Relaxed crystal structures

LuNiSi2 (Immm), relaxed in r2SCAN:
{"group": "Immm", "cell": {"a": 3.981, "b": 8.146, "c": 15.228}, "sites": [["Lu", "4i", 0, 0, 0.2965], ["Lu", "4h", 0, 0.2425, 0.5], ["Ni", "8l", 0, 0.2499, 0.1485], ["Si", "4i", 0, 0, 0.0803], ["Si", "4j", 0.5, 0, 0.4245], ["Si", "8l", 0, 0.3439, 0.3028]]}

ScNiSi2 (Pnma), relaxed in r2SCAN:
{"group": "Pnma", "cell": {"a": 6.063, "b": 3.994, "c": 9.436}, "sites": [["Sc", "4c", 0.2924, 0.25, 0.326], ["Ni", "4c", 0.9011, 0.25, 0.8832], ["Si", "4c", 0.2412, 0.25, 0.0349], ["Si", "4c", 0.5325, 0.25, 0.8478]]}

ScNiSi2 (Immm), relaxed in r2SCAN:
{"group": "Immm", "cell": {"a": 3.903, "b": 8.039, "c": 14.989}, "sites": [["Sc", "4i", 0, 0, 0.297], ["Sc", "4h", 0, 0.2377, 0.5], ["Ni", "8l", 0, 0.251, 0.1477], ["Si", "4i", 0, 0, 0.08], ["Si", "4j", 0.5, 0, 0.4241], ["Si", "8l", 0, 0.3429, 0.301]]}

YbNiSi2 (Cmcm), relaxed in r2SCAN:
{"group": "Cmcm", "cell": {"a": 3.791, "b": 10.686, "c": 6.339}, "sites": [["Yb", "4c", 0, 0.0609, 0.25], ["Ni", "4c", 0, 0.7904, 0.25], ["Si", "8f", 0, 0.3345, 0.0533]]}
